Relaxed surfaces of Ti2Rh6B (Fm-3m)

Miller indices refer to the conventional cell with roughly a = 7.8 Å. A slab's termination, or an adsorbate's site, needn't be the most stable one. Unless it was free, the lattice is the bulk crystal's, which may come from another functional.

A (111) slab with H added as an adsorbate (B6HRh36Ti12), relaxed in RPBE with the first 27 atoms held:
55
Lattice="0 9.7224 0 -8.4198 4.8612 0 0 0 21.6479" pbc="T T F"
Rh -4.134 2.387 6.152
Rh -1.48 2.387 6.152
Rh -5.613 4.949 6.152
Rh 0 4.949 6.152
Rh -6.94 7.248 6.152
Rh -4.286 7.248 6.152
Rh -1.327 7.248 6.152
Rh -2.807 9.811 6.152
Rh -7.093 12.109 6.152
Ti 0 0 6.329
Ti -2.807 4.861 6.329
Ti -5.613 9.722 6.329
B -5.613 3.241 7.244
B 0 3.241 7.244
B -2.807 8.102 7.244
Ti -2.807 1.62 8.278
Ti -5.613 6.482 8.278
Ti 0 6.482 8.278
Rh 0 1.572 8.48
Rh -7.058 4.075 8.48
Rh -4.168 4.075 8.48
Rh -1.445 4.075 8.48
Rh -2.807 6.433 8.48
Rh -6.975 8.936 8.48
Rh -4.252 8.936 8.48
Rh -1.361 8.936 8.48
Rh -5.613 11.294 8.48
Rh -1.364 0.791 10.678
Rh -2.804 3.284 10.678
Rh -4.158 5.641 10.675
Rh -1.44 5.647 10.678
Rh -7.056 5.652 10.678
Rh -5.616 8.145 10.678
Rh 0 8.163 10.676
Rh -6.98 10.508 10.678
Rh -4.262 10.502 10.676
Ti -5.613 3.241 10.88
Ti -0.001 3.241 10.86
Ti -2.807 8.102 10.88
B -5.593 6.47 11.91
B 0 6.505 11.91
B -2.827 11.331 11.91
Ti -2.821 4.869 12.819
Ti -5.599 9.729 12.819
Ti -8.419 14.568 12.819
Rh -1.319 2.481 12.993
Rh -5.611 4.772 13.01
Rh -0.001 4.763 12.993
Rh -7.102 7.341 12.992
Rh -4.131 7.335 13.01
Rh -1.48 7.338 13.01
Rh -2.809 9.633 13.009
Rh -6.94 12.2 13.009
Rh -4.288 12.196 13.01
H 0 3.241 14.161

A (111) slab with H added as an adsorbate (B6HRh36Ti12), relaxed in RPBE with the first 27 atoms held:
55
Lattice="0 9.7224 0 -8.4198 4.8612 0 0 0 21.6479" pbc="T T F"
Rh -4.134 2.387 6.152
Rh -1.48 2.387 6.152
Rh -5.613 4.949 6.152
Rh 0 4.949 6.152
Rh -6.94 7.248 6.152
Rh -4.286 7.248 6.152
Rh -1.327 7.248 6.152
Rh -2.807 9.811 6.152
Rh -7.093 12.109 6.152
Ti 0 0 6.329
Ti -2.807 4.861 6.329
Ti -5.613 9.722 6.329
B -5.613 3.241 7.244
B 0 3.241 7.244
B -2.807 8.102 7.244
Ti -2.807 1.62 8.278
Ti -5.613 6.482 8.278
Ti 0 6.482 8.278
Rh 0 1.572 8.48
Rh -7.058 4.075 8.48
Rh -4.168 4.075 8.48
Rh -1.445 4.075 8.48
Rh -2.807 6.433 8.48
Rh -6.975 8.936 8.48
Rh -4.252 8.936 8.48
Rh -1.361 8.936 8.48
Rh -5.613 11.294 8.48
Rh -1.351 0.78 10.673
Rh -2.806 3.283 10.673
Rh -7.054 5.648 10.671
Rh -4.169 5.641 10.682
Rh -1.449 5.641 10.673
Rh -5.61 8.157 10.673
Rh -6.97 10.513 10.682
Rh -4.246 10.511 10.673
Rh -8.418 13.007 10.671
Ti -5.607 3.237 10.882
Ti -8.414 8.101 10.879
Ti -2.803 8.097 10.879
B -2.792 1.612 11.909
B -5.613 6.493 11.904
B -0.009 6.476 11.904
Ti -0.011 0.006 12.829
Ti -2.791 4.857 12.827
Ti -5.602 9.711 12.827
Rh -4.262 2.461 13.002
Rh -1.313 2.462 13.008
Rh -5.585 4.768 13.001
Rh -7.081 7.342 13.006
Rh -4.128 7.334 13.003
Rh -1.479 7.322 13.006
Rh -8.415 9.631 13.003
Rh -2.789 9.629 13.008
Rh -6.922 12.175 13.001
H -6.731 3.886 14.099

A (111) slab with CO added as an adsorbate (B6CORh36Ti12), relaxed in RPBE with the first 27 atoms held:
56
Lattice="0 9.7224 0 -8.4198 4.8612 0 0 0 21.6479" pbc="T T F"
Rh -4.134 2.387 6.152
Rh -1.48 2.387 6.152
Rh -5.613 4.949 6.152
Rh 0 4.949 6.152
Rh -6.94 7.248 6.152
Rh -4.286 7.248 6.152
Rh -1.327 7.248 6.152
Rh -2.807 9.811 6.152
Rh -7.093 12.109 6.152
Ti 0 0 6.329
Ti -2.807 4.861 6.329
Ti -5.613 9.722 6.329
B -5.613 3.241 7.244
B 0 3.241 7.244
B -2.807 8.102 7.244
Ti -2.807 1.62 8.278
Ti -5.613 6.482 8.278
Ti 0 6.482 8.278
Rh 0 1.572 8.48
Rh -7.058 4.075 8.48
Rh -4.168 4.075 8.48
Rh -1.445 4.075 8.48
Rh -2.807 6.433 8.48
Rh -6.975 8.936 8.48
Rh -4.252 8.936 8.48
Rh -1.361 8.936 8.48
Rh -5.613 11.294 8.48
Rh -1.349 0.78 10.675
Rh -2.812 3.283 10.684
Rh -7.049 5.645 10.684
Rh -4.177 5.645 10.685
Rh -1.457 5.641 10.675
Rh -5.613 8.164 10.675
Rh -6.978 10.517 10.684
Rh -4.249 10.517 10.685
Rh -8.414 13.005 10.685
Ti -5.613 3.24 10.87
Ti 0 3.242 10.877
Ti -2.807 8.103 10.877
B -2.78 1.606 11.912
B -5.613 6.512 11.913
B -0.027 6.468 11.912
Ti -0.035 0.02 12.807
Ti -2.771 4.881 12.807
Ti -5.613 9.682 12.805
Rh -4.298 2.485 13.008
Rh -1.324 2.478 13.011
Rh -5.614 4.759 13.01
Rh 0 4.77 13.01
Rh -7.095 7.339 13.01
Rh -4.131 7.338 13.011
Rh -1.482 7.339 13.011
Rh -2.807 9.632 13.01
Rh -6.927 12.205 13.008
C -5.615 12.955 14.546
O -5.615 12.955 15.732
